Relaxed structures: Pt3Os on amorphous HfSiO4

The learned potential PET-MAD made the oxide and the electrode by melting and quenching. DFT then relaxed the atoms toward forces of 0.1 eV/Å.

A periodic stack of oxide and electrode (Hf19O76Os21Pt61Si19), relaxed in r2SCAN:
196
Lattice="10.5 0 0 0 10.5 0 0 0 28.0675" pbc="T T T"
O 3.606 0.454 0.096
Hf 8.275 5.795 0.225
O 1.395 9.489 0.165
O 10.066 2.566 0.316
O 4.417 8.021 0.393
O 6.927 4.419 0.577
Si 5.647 3.516 0.925
O 4.236 4.427 1.028
O 9.389 10.197 1.272
Hf 0.864 6.421 1.46
O 2.949 6.376 1.659
O 7.536 7.061 1.754
Si 1.651 9.612 1.789
Hf 9.881 1.562 1.933
O 9.672 5.428 1.938
Hf 7.743 9.053 1.932
Si 4.564 8.562 1.987
O 5.874 9.545 2.014
O 1.624 4.331 2.194
O 3.162 9.331 2.245
Si 3.166 4.862 2.252
O 0.683 8.384 2.311
O 1.202 0.571 2.403
O 5.81 2.861 2.37
O 8.062 1.596 2.711
O 4.858 7.434 3.09
Si 7.066 2.69 3.398
O 0.043 2.508 3.626
O 7.823 4.138 3.563
O 1.131 6.374 3.581
O 8.69 8.333 3.631
O 3.815 4.575 3.684
Hf 7.827 6.167 3.689
Hf 0.186 4.573 3.821
Hf 0.032 7.905 4.354
Hf 1.53 1.294 4.464
O 1.328 9.67 4.589
O 9.505 6.019 4.744
O 3.38 1.624 4.806
O 6.446 2.138 4.771
O 1.629 4.044 5.112
O 6.561 6.505 5.064
Hf 4.783 7.364 5.115
O 4.339 9.324 5.061
Si 3.138 4.67 5.215
O 3.212 6.244 5.543
Hf 4.935 2.081 6.008
O 4.075 3.845 6.228
O 0.757 0.835 6.272
O 0.061 8.494 6.313
Si 1.098 9.734 6.264
Si 4.086 9.546 6.652
O 2.494 9.467 7.027
O 4.676 0.458 7.15
O 4.788 8.147 7.129
Pt 7.3 2.328 7.824
Pt 6.343 4.891 7.795
Pt 10.054 1.996 8.526
Pt 4.392 6.6 8.564
Pt 8.314 10.363 8.672
Pt 8.015 6.938 8.76
Pt 0.826 4.368 8.902
Pt 8.678 4.427 8.939
Pt 10.096 8.438 9.119
Pt 5.874 0.545 9.474
Os 3.324 4.58 9.596
Pt 5.582 3.183 9.703
Pt 1.872 6.861 9.675
Pt 1.793 9.798 9.68
Pt 6.105 8.413 9.864
Pt 1.816 2.192 10.087
Pt 8.185 2.079 10.346
Pt 6.112 5.731 10.349
Os 10.082 0.295 10.596
Pt 9.917 6.074 10.611
Pt 3.772 0.592 10.889
Pt 3.639 8.439 11.016
Os 8.344 9.037 11.061
Os 1.498 4.633 11.342
Os 8.053 4.293 11.649
Pt 3.913 3.207 11.715
Os 3.78 5.858 11.766
Pt 0.466 8.57 11.761
Os 6.039 10.084 11.914
Pt 10.101 2.526 12.113
Os 6.405 2.341 12.268
Pt 1.513 0.551 12.423
Pt 8.077 6.801 12.375
Os 5.569 7.501 12.414
Os 8.342 0.582 12.495
Os 5.909 4.923 12.808
Pt 1.634 6.592 13.019
Pt 10.032 4.997 13.307
Pt 1.892 3.109 13.399
Pt 4.094 1.027 13.452
Pt 7.502 8.967 13.852
Pt 2.192 8.977 14.002
Pt 10.028 8.056 14.142
Pt 7.834 3.583 14.223
Pt 4.864 9.169 14.182
Pt 3.272 5.105 14.501
Pt 5.122 3.211 14.601
Pt 6.798 1.065 14.66
Pt 5.455 6.591 14.837
Pt 9.349 0.185 14.85
Pt 10.259 2.603 14.908
Pt 1.929 0.918 15.126
Pt 8.075 6.235 15.068
Pt 1.335 6.783 15.725
Pt 4.456 0.908 16.13
Pt 10.089 4.909 16.111
Pt 1.953 3.498 16.228
Pt 3.545 8.237 16.201
Os 0.535 9.288 16.212
Os 7 8.387 16.329
Os 6.393 4.613 16.464
Pt 8.355 2.987 16.912
Os 9.34 7.518 16.934
Os 0.274 1.165 17.104
Os 4.405 3.407 17.055
Os 3.134 5.701 17.206
Os 8.836 9.932 17.404
Os 5.378 6.768 17.503
Os 2.517 10.226 17.521
Pt 6.817 1.001 17.562
Pt 5.168 9.452 17.964
Pt 8.255 5.327 18.194
Pt 0.733 6.238 18.324
Pt 0.157 3.639 18.502
Pt 4.094 1.479 18.711
Pt 2.967 7.836 18.731
Pt 7.477 7.852 18.781
Pt 0.453 8.974 18.761
Pt 5.63 4.64 18.908
Pt 2.75 3.863 19.046
Pt 9.134 1.427 19.05
Pt 1.383 1.321 19.353
O 5.416 5.439 20.813
O 10.098 9.015 20.863
O 7.97 7.165 21.056
Hf 3.743 4.559 21.482
O 1.967 0.978 21.608
Hf 0.091 0.322 21.708
Si 9.344 7.818 21.661
O 7.917 4.055 21.994
O 10.391 6.647 21.966
O 9.373 1.794 22.147
O 3.925 2.725 22.079
Hf 6.915 5.703 22.115
O 2.198 5.477 22.194
Si 3.142 1.432 22.643
Si 9.125 3.272 22.732
O 10.489 4.123 22.698
Si 0.723 5.565 22.821
O 4.186 0.238 22.942
O 8.925 8.613 23.024
O 5.152 5.304 23.296
O 6.31 8.734 23.414
O 0.463 10.23 23.564
O 7.633 6.483 23.819
Si 7.692 8.084 23.918
O 2.416 1.796 24.052
O 6.876 1.157 24.206
O 8.638 3.152 24.32
Hf 5.495 10.304 24.288
O 0.774 6.007 24.381
O 3.319 4.124 24.585
Si 4.846 4.671 24.772
Si 7.246 2.509 25
O 5.977 3.509 24.983
Si 0.749 9.971 25.101
Si 2.393 2.941 25.179
O 7.948 8.632 25.443
O 0.871 3.315 25.47
O 2.311 9.973 25.485
O 0.197 8.503 25.73
O 4.662 0.673 25.939
O 5.457 8.84 26.14
O 10.344 0.39 26.17
O 4.729 5.524 26.155
Hf 0.667 6.547 26.226
O 7.868 2.294 26.466
Hf 9.731 3.038 26.511
O 2.623 7.498 26.516
O 3.021 2.576 26.637
Si 6.915 8.319 26.673
O 9.523 5.03 26.816
Hf 3.514 9.393 26.919
O 7.048 6.789 27.107
Si 4.174 1.597 27.183
Hf 9.894 9.4 27.495
O 1.67 5.572 27.718
Hf 3.646 6.234 27.652
O 5.364 2.449 27.839
O 7.735 9.146 27.856
O 10.05 7.325 27.991

A periodic stack of oxide and electrode (Hf19O76Os21Pt61Si19), relaxed in r2SCAN:
196
Lattice="10.5 0 0 0 10.5 0 0 0 26.7698" pbc="T T T"
O 5.098 3.621 0.097
Si 3.517 3.963 0.127
O 3.091 5.538 0.124
O 3.149 8.236 0.117
O 7.103 5.231 0.177
Si 6.271 6.645 0.179
Si 2.693 9.791 0.232
Si 6.693 3.665 0.403
O 7.137 7.898 0.632
O 10.484 6.45 0.775
Si 10.123 10.287 0.849
O 6.451 0.113 0.876
Si 3.493 6.867 0.977
O 1.276 9.972 1.108
O 3.697 0.15 1.174
O 5.064 6.613 1.284
O 2.966 3.276 1.491
O 9.991 3.867 1.623
O 9.327 9.151 1.592
O 10.139 1.162 1.736
O 7.205 3.121 1.812
Si 5.173 0.21 1.897
O 2.694 6.969 2.342
Hf 7.523 8.842 2.333
Hf 10.292 5.57 2.557
Hf 8.91 2.66 2.712
O 5.339 9.363 2.799
O 5.156 1.49 2.866
Hf 1.247 0.717 3.046
O 8.478 6.856 3.016
Si 2.854 3.565 3.075
O 7.942 0.229 3.261
O 1.687 4.662 3.3
O 2.602 2.074 3.734
O 4.184 3.996 3.911
O 9.201 4.368 3.908
O 10.415 1.773 4.15
Hf 2.668 6.401 4.243
O 1.02 9.828 4.233
O 0.584 6.721 4.279
O 6.871 8.234 4.303
O 4.744 6.726 4.468
Si 7.814 6.943 4.513
O 7.747 2.394 4.638
Hf 4.62 1.761 4.73
Si 7.653 0.738 4.762
O 2.966 8.247 4.928
Hf 4.933 8.853 4.877
O 7.115 5.59 5.12
O 3.648 0.075 5.154
O 6.146 0.343 5.219
O 8.892 7.522 5.562
Si 10.189 1.38 5.745
Hf 8.489 4.041 5.74
Hf 5.035 5.162 5.685
Si 10.38 6.934 5.746
O 8.892 0.362 5.778
O 5.462 3.16 6.027
O 3.032 5.341 5.992
Hf 1.938 9.518 6.076
O 10.076 5.396 6.244
O 9.843 2.772 6.446
O 0.983 0.78 6.475
O 0.762 7.961 6.586
Pt 4.964 8.658 7.617
Pt 2.835 4.388 7.889
Pt 0.076 4.45 8.048
Pt 2.426 1.741 8.074
Os 5.509 3.471 8.085
Pt 5.758 6.152 8.138
Pt 4.925 0.782 8.255
Pt 7.371 1.748 8.531
Pt 7.874 4.31 8.484
Pt 7.316 8.361 8.544
Pt 3.168 6.986 8.668
Pt 2.785 9.646 8.656
Pt 9.12 6.556 8.797
Pt 9.145 10.286 8.824
Os 3.956 2.979 9.772
Os 9.419 2.602 9.866
Pt 1.365 3.442 9.973
Pt 0.934 6.087 9.998
Pt 0.882 0.761 10.14
Pt 6.487 10.351 10.336
Pt 5.989 4.685 10.432
Pt 1.056 8.628 10.351
Pt 3.742 0.571 10.749
Pt 8.947 8.263 10.751
Pt 3.348 5.366 10.934
Pt 6.206 7.598 10.868
Pt 3.614 8.239 10.971
Pt 8.882 5.027 11.075
Os 8.923 0.437 11.244
Pt 7.216 2.386 11.41
Pt 4.74 3.053 12.211
Pt 1.967 2.155 12.254
Pt 9.824 2.606 12.45
Pt 0.83 4.81 12.42
Pt 0.271 7.383 12.603
Os 7.399 9.191 12.606
Pt 0.359 10.024 12.59
Pt 5.507 0.53 12.764
Pt 5.494 5.842 12.789
Os 8.171 6.821 12.822
Os 2.828 6.938 13.095
Pt 3.012 10.122 13.088
Os 4.959 8.37 13.267
Pt 7.75 4.239 13.354
Pt 8.171 0.979 13.784
Pt 3.067 4.419 13.801
Os 3.511 1.86 14.406
Pt 0.656 1.269 14.525
Pt 9.338 9.091 14.618
Pt 5.51 3.826 14.805
Pt 10.094 3.89 14.796
Pt 9.631 6.458 14.938
Pt 1.519 8.764 14.864
Pt 6.922 6.37 15.074
Os 4.296 6.532 15.119
Pt 6.678 9.109 15.119
Pt 5.853 1.161 15.31
Pt 1.707 6.032 15.375
Pt 4.042 9.35 15.548
Os 7.838 2.884 15.692
Os 1.888 3.23 15.871
Os 2.313 0.764 16.492
Pt 8.261 0.416 16.578
Os 0.114 10.045 16.686
Os 4.285 2.652 16.783
Os 10.408 2.061 16.977
Pt 8.417 5.364 17.037
Pt 8.284 8.026 17.033
Os 5.583 7.541 17.097
Os 3.07 7.421 17.217
Pt 5.806 5.023 17.331
Pt 0.439 7.523 17.266
Pt 0.457 4.776 17.582
Pt 3.174 4.957 17.563
Os 6.568 2.071 17.814
Pt 6.237 9.9 17.854
Os 8.606 3.184 18.146
Os 2.246 2.593 18.294
Pt 2.004 9.47 18.351
Pt 4.022 0.674 18.589
Pt 4.372 8.547 19.131
Pt 4.79 3.221 19.27
O 8.872 4.117 19.93
O 9.086 6.97 20.25
O 1.866 2.668 20.343
O 10.089 1.432 20.597
Si 8.384 5.527 20.607
Hf 10.48 3.312 20.942
O 6.83 5.518 20.892
O 3.892 3.984 21.286
O 7.678 0.644 21.416
Si 2.754 2.94 21.721
Si 9.824 7.046 21.741
Si 9.165 1.055 21.867
O 6.02 2.645 21.877
O 0.889 7.285 21.913
O 9.452 5.383 21.951
Hf 5.671 4.583 22.191
Si 6.474 1.189 22.365
O 1.45 3.744 22.445
O 5.309 0.097 22.475
O 9.2 2.653 22.488
O 8.942 7.975 22.705
O 3.124 1.789 22.775
O 9.788 0.049 22.916
O 6.457 7.503 23.234
O 1.932 9.702 23.174
O 4.447 5.825 23.269
Hf 1.919 7.676 23.574
Hf 3.756 0.037 23.701
O 6.984 4.472 23.7
O 7.24 1.489 23.834
Si 7.854 7.981 23.928
O 3.933 8.281 23.881
Si 5.09 7.109 24.007
Hf 8.319 3.297 24.301
Hf 1.224 3.747 24.492
O 1.408 5.896 24.5
Hf 0.463 10.476 24.478
O 0.417 1.969 24.567
O 7.554 9.385 24.655
O 0.527 8.274 24.886
O 8.438 6.944 25.014
O 9.86 4.441 25.057
O 5.029 0.386 25.203
O 5.48 6.846 25.544
Hf 6.871 0.44 25.63
O 2.774 3.355 25.611
Hf 10.234 6.472 25.645
O 2.39 10.438 25.559
O 9.691 0.027 26.105
O 7.415 2.644 26.059

A periodic stack of oxide and electrode (Hf19O76Os21Pt61Si19), relaxed in r2SCAN:
196
Lattice="10.5 0 0 0 10.5 0 0 0 27.1529" pbc="T T T"
O 6.041 6.879 0.023
O 4.289 0.087 0.108
Hf 5.892 3.413 0.153
O 9.23 8.441 0.168
O 9.43 0.881 0.486
O 6.61 9.418 0.522
O 2.075 8.957 0.747
Si 5.699 0.214 0.924
O 4.435 4.893 0.879
Hf 2.614 0.596 1.228
Si 6.107 7.99 1.219
O 9.446 6.217 1.326
O 2.322 6.526 1.321
O 3.313 2.41 1.449
O 0.679 3.947 1.527
O 6.791 3.955 1.849
Hf 2.569 4.282 1.753
O 4.63 8.206 1.781
Si 9.723 0.991 2.094
O 7.256 7.66 2.258
O 0.858 0.801 2.417
O 5.616 0.512 2.473
Hf 9.512 4.384 2.548
Hf 9.089 8.189 2.472
Hf 2.787 7.998 2.649
O 9.226 2.401 2.684
O 9.024 10.136 2.662
O 3.082 10.102 3.015
O 5.53 5.862 3.211
O 0.781 8.286 3.201
Si 6.477 4.534 3.363
O 2.854 4.241 3.668
O 0.13 5.189 3.922
O 7.936 4.995 3.967
O 3.541 7.166 4.241
O 5.861 3.381 4.283
Hf 5.077 10.234 4.281
Si 5.147 6.897 4.435
O 5.75 8.421 4.419
Hf 1.731 0.444 4.45
O 9.146 7.86 4.456
O 1.534 2.302 4.839
Si 0.17 8.29 4.757
Si 2.499 3.586 5.119
O 0.43 9.767 5.324
O 3.434 0.086 5.423
O 6.148 0.827 5.453
Si 0.439 5.572 5.46
O 1.004 7.135 5.54
O 5.769 6.146 5.705
O 3.761 3.12 5.972
O 1.631 4.644 6.007
Hf 5.651 2.627 6.106
Hf 7.609 5.645 6.294
O 9.613 5.561 6.346
O 7.191 3.796 6.694
Pt 6.453 9.593 7.451
Pt 2.025 7.743 7.617
Pt 3.715 10.046 7.559
Pt 9.038 9.431 8.146
Pt 1.059 10.204 8.171
Pt 7.29 7.274 8.34
Pt 10.141 6.991 8.426
Pt 6.433 3.548 8.692
Pt 4.614 7.3 8.66
Pt 1.097 4.665 8.85
Pt 7.244 1.068 9.031
Pt 9.888 1.528 8.976
Pt 2.002 2.136 8.97
Pt 3.828 4.422 9.001
Pt 4.627 1.603 9.211
Pt 8.602 5.04 9.487
Os 2.79 9.029 9.699
Os 5.316 9.602 9.667
Os 2.473 6.555 9.934
Pt 6.065 5.699 10.279
Os 0.527 8.112 10.493
Pt 8.825 10.268 10.675
Pt 8.389 7.641 10.751
Pt 8.366 2.762 10.869
Pt 1.088 0.134 11.003
Pt 0.513 2.811 11.121
Pt 0.165 5.483 11.113
Pt 5.749 3.058 11.188
Pt 3.148 2.648 11.416
Pt 3.849 0.089 11.603
Pt 3.672 5.171 11.641
Pt 4.242 7.966 11.672
Pt 6.568 9.387 11.867
Os 8.057 5.318 12.017
Pt 1.834 7.08 12.478
Pt 9.959 8.95 12.708
Pt 8.631 1.016 12.922
Pt 5.734 6.144 12.967
Pt 5.896 1.244 13.147
Os 9.468 3.532 13.154
Pt 1.611 4.213 13.326
Os 7.945 7.479 13.355
Pt 0.711 1.52 13.525
Pt 2.09 9.674 13.475
Pt 6.8 3.628 13.61
Pt 10.095 5.997 13.664
Pt 3.327 1.49 13.912
Pt 4.156 3.89 13.981
Os 4.696 9.508 14.034
Pt 3.569 6.957 14.48
Pt 7.304 9.926 14.614
Pt 0.86 7.905 14.978
Os 6.15 7.625 15.068
Pt 9.892 10.144 15.144
Pt 7.94 5.408 15.189
Pt 8.456 2.239 15.262
Pt 0.348 3.445 15.519
Os 1.645 0.832 15.826
Os 5.585 1.641 15.846
Os 2.438 5.078 15.789
Pt 5.296 5.322 15.828
Os 8.745 7.847 15.823
Os 3.04 9.162 15.934
Os 10.389 5.902 16.386
Os 5.535 9.59 16.552
Pt 3.863 3.278 17.081
Os 3.739 0.704 17.261
Os 1.805 7.254 17.305
Pt 9.729 1.074 17.431
Os 7.208 1.782 17.507
Os 5.979 7.211 17.519
Pt 9.004 3.736 17.566
Pt 7.917 9.568 17.625
Os 8.105 6.196 17.729
Pt 6.374 4.136 17.893
Pt 1.31 9.794 17.885
Pt 1.343 4.563 18.044
Pt 3.817 5.896 18.036
Pt 1.63 1.987 18.108
Pt 9.996 7.823 18.174
Pt 3.877 8.661 18.407
Pt 5.882 0.206 18.947
O 4.514 0.721 20.541
O 2.285 2.357 20.467
O 4.916 3.407 20.513
Si 3.88 2.215 20.698
O 3.401 8.835 20.754
O 7.584 2.807 21.51
O 2.082 6.428 21.585
Si 3.308 7.482 21.587
O 4.753 6.736 21.676
O 10.199 2.05 22.221
Hf 5.919 3.377 22.227
Hf 1.555 2.19 22.341
Hf 3.955 10.202 22.27
O 3.874 2.088 22.441
O 8.248 10.294 22.656
O 1.912 0.218 22.842
O 5.756 9.525 22.75
Hf 8.424 1.731 22.903
O 6.772 5.385 22.852
Si 1.476 5.693 22.907
O 1.831 4.12 22.974
Si 5.32 6.102 23.05
O 10.427 6.042 23.094
O 3.14 8.263 23.08
O 4.505 4.677 23.199
Si 7.234 9.283 23.386
O 7.779 7.769 23.451
O 6.296 1.931 23.649
Hf 8.604 5.975 23.817
O 8.654 3.86 24.043
O 2.431 6.095 24.22
O 4.924 7.076 24.3
O 3.916 0.026 24.427
O 1.82 2.214 24.561
Si 3.311 7.465 24.569
Hf 3.438 3.828 24.693
Hf 1.805 10.46 24.841
O 7.093 9.847 24.982
Hf 5.527 0.828 25.149
O 8.583 1.549 25.072
O 10.419 9.981 25.125
O 2.357 8.539 25.41
Si 8.762 3.118 25.489
O 4.551 2.498 25.666
O 5.102 4.858 25.727
O 8.847 6.255 25.737
Si 1.252 2.697 26.084
O 10.262 3.256 26.086
Hf 8.842 10.196 26.222
O 3.5 6.87 26.334
O 2.27 3.928 26.377
O 7.619 3.68 26.451
O 0.712 6.901 26.524
O 1.557 1.193 26.688
Si 4.771 5.959 26.86
Si 9.66 6.875 26.987
O 6.398 1.385 27.14
Si 2.085 7.547 27.08

A periodic stack of oxide and electrode (Hf19O76Os21Pt61Si19), relaxed in r2SCAN:
196
Lattice="10.5 0 0 0 10.5 0 0 0 27.5216" pbc="T T T"
Si 8.875 8.768 0.155
O 1.946 2.92 0.44
O 8.545 10.359 0.442
O 5.587 7.583 0.466
Hf 7.556 4.032 0.605
O 1.264 0.164 0.886
O 4.32 1.581 1.083
Hf 0.186 4.174 1.076
O 2.626 7.716 1.083
O 7.147 2.065 1.539
O 8.686 7.866 1.46
Si 7.651 0.493 1.618
Hf 4.794 8.865 1.728
Hf 2.2 1.518 1.902
O 5.734 4.307 1.869
O 8.832 4.897 1.9
O 6.275 10.193 1.92
O 0.676 6.044 2.177
Si 2.01 6.977 2.415
O 0.457 2.626 2.499
Hf 5.336 2.477 2.716
O 3.331 10.025 2.702
O 8.646 0.434 2.956
Hf 9.134 6.609 2.966
O 3.271 6.175 3.054
O 3.352 2.819 3.161
O 1.384 8.297 3.249
O 5.353 7.901 3.347
Hf 5.255 5.72 3.425
O 7.205 6.308 3.64
Si 2.242 9.581 3.843
O 1.576 0.639 3.934
O 8.698 8.419 4.083
Hf 10.165 1.991 4.267
O 5.952 3.82 4.321
Si 8.609 10.005 4.319
O 5.001 1.33 4.411
O 8.385 2.759 4.62
O 9.665 5.764 4.702
Hf 6.765 7.857 5.01
O 7.119 10.036 4.979
Hf 3.001 2.235 5.102
O 9.724 0.244 5.204
O 2.828 9.036 5.227
O 0.979 2.935 5.405
Si 7.119 3.417 5.417
O 5.136 6.387 5.378
O 2.104 6.306 5.947
Hf 5.64 0.464 6.115
O 3.29 3.767 6.138
Si 8.94 5.704 6.148
O 7.662 4.679 6.233
Hf 3.643 7.472 6.183
O 5.355 8.838 6.19
O 8.131 7.142 6.414
O 3.6 0.854 6.493
O 6.475 2.323 6.468
Hf 1.496 4.643 6.678
O 10.09 5.214 7.153
Pt 9.611 0.575 7.878
Pt 8.74 8.52 8.076
Pt 5.036 9.082 8.345
Os 3.083 0.523 8.361
Pt 0.944 9.245 8.377
Pt 7.162 0.066 8.613
Pt 0.786 2.382 8.725
Pt 6.019 2.501 8.673
Pt 3.634 6.89 8.895
Pt 6.378 6.738 9.068
Pt 2.033 4.704 9.307
Pt 8.592 2.492 9.474
Pt 4.772 4.679 9.553
Os 3.468 2.439 9.753
Pt 1.169 7.113 9.889
Pt 9.015 6.781 9.956
Os 5.023 0.428 10.102
Os 3.127 9.174 10.129
Os 9.502 9.815 10.2
Os 1.373 0.404 10.297
Os 9.911 4.44 10.313
Os 7.41 4.659 10.495
Pt 7.108 8.474 10.879
Pt 1.34 2.903 11.243
Pt 7.559 0.803 11.278
Pt 5.645 2.715 11.304
Pt 5.489 6.336 11.655
Pt 2.965 7.258 11.917
Pt 0.799 8.927 11.928
Pt 3.315 1.068 12.041
Pt 4.877 9.255 12.049
Pt 3.639 4.397 12.105
Pt 1.084 5.47 12.065
Pt 10.218 0.979 12.302
Pt 9.395 6.753 12.592
Os 8.78 9.3 12.624
Os 7.478 5.018 12.839
Pt 9.773 3.597 12.896
Pt 7.311 2.489 13.407
Pt 7.008 7.582 13.614
Pt 6.736 10.382 13.726
Pt 2.004 2.783 13.773
Pt 4.721 2.618 14.003
Os 5.169 5.197 14.145
Pt 1.466 0.23 14.172
Pt 4.357 7.719 14.157
Pt 2.486 5.378 14.314
Pt 1.603 7.975 14.252
Pt 4.101 10.42 14.333
Pt 9.206 0.25 14.866
Pt 9.391 8.07 14.88
Pt 9.265 5.444 15.005
Pt 8.974 2.885 15.405
Os 6.38 3.653 15.741
Pt 0.916 3.781 15.836
Os 5.893 1.142 15.872
Pt 6.082 9 15.918
Pt 6.813 6.333 15.992
Pt 3.068 1.733 16.075
Os 0.68 9.348 16.241
Os 4.06 6.181 16.275
Pt 3.275 8.809 16.403
Os 0.414 1.324 16.607
Pt 1.368 6.376 16.559
Pt 8.079 1.057 17.243
Pt 2.977 4.114 17.599
Pt 9.771 5 17.604
Pt 9.693 7.612 17.636
Os 5.062 2.547 17.717
Os 5.478 4.992 17.87
Pt 4.93 10.456 17.945
Pt 7.66 3.573 18.015
Os 2.179 0.15 18.055
Os 5.347 7.619 18.061
Pt 7.476 9.118 18.12
Os 1.523 8.315 18.374
Pt 10.051 10.178 18.438
Pt 0.648 2.899 18.513
Pt 7.585 6.318 18.584
Pt 3.204 6.435 18.845
Pt 3.246 1.909 19.401
Pt 3.63 8.921 19.659
O 0.542 4.437 20.452
O 8.774 6.319 20.736
O 7.683 9.252 20.817
O 8.556 3.673 20.9
O 3.111 3.29 21.007
Si 9.562 4.921 21.07
O 5.515 0.304 21.548
Si 1.812 4.16 21.484
O 6.072 3.154 21.642
O 7.975 1.286 21.729
Si 7.079 10.437 21.751
Si 7.632 2.853 21.948
Hf 4.548 2.029 21.994
O 2.299 5.619 21.957
Hf 7.894 7.669 22.024
O 9.923 5.082 22.617
O 1.237 3.29 22.732
O 6.208 6.956 22.732
O 2.219 8.106 22.811
O 2.598 1.144 23.214
O 7.33 9.664 23.216
Si 2.336 6.567 23.268
O 9.243 7.437 23.435
O 7.98 3.288 23.479
O 3.742 3.292 23.637
Si 2.225 2.639 23.818
Hf 2.715 9.711 23.821
O 5.651 1.555 23.929
Si 9.937 6.046 23.902
O 3.813 6.33 23.949
Si 5.431 6.415 24.047
O 1.039 6.213 24.241
O 6.092 4.895 24.302
O 4.553 9.423 24.288
Si 7.619 4.254 24.727
Hf 6.148 10.336 24.741
O 8.867 5.285 24.921
O 1.653 2.93 25.282
Hf 4.972 3.107 25.279
O 5.844 7.24 25.362
O 1.867 9.525 25.459
O 3.909 1.577 26.014
O 6.982 3.357 25.96
O 3.714 4.226 26.311
Si 2.167 3.815 26.596
O 7.74 8.325 26.563
O 6.057 0.44 26.657
Si 6.597 7.171 26.821
O 1.142 4.987 26.996
O 7.189 5.714 27.124
O 10.356 8.555 27.113
Si 4.544 0.715 27.218
Hf 1.718 9.11 27.389
O 9.299 3.355 27.517
O 3.833 9.8 27.504
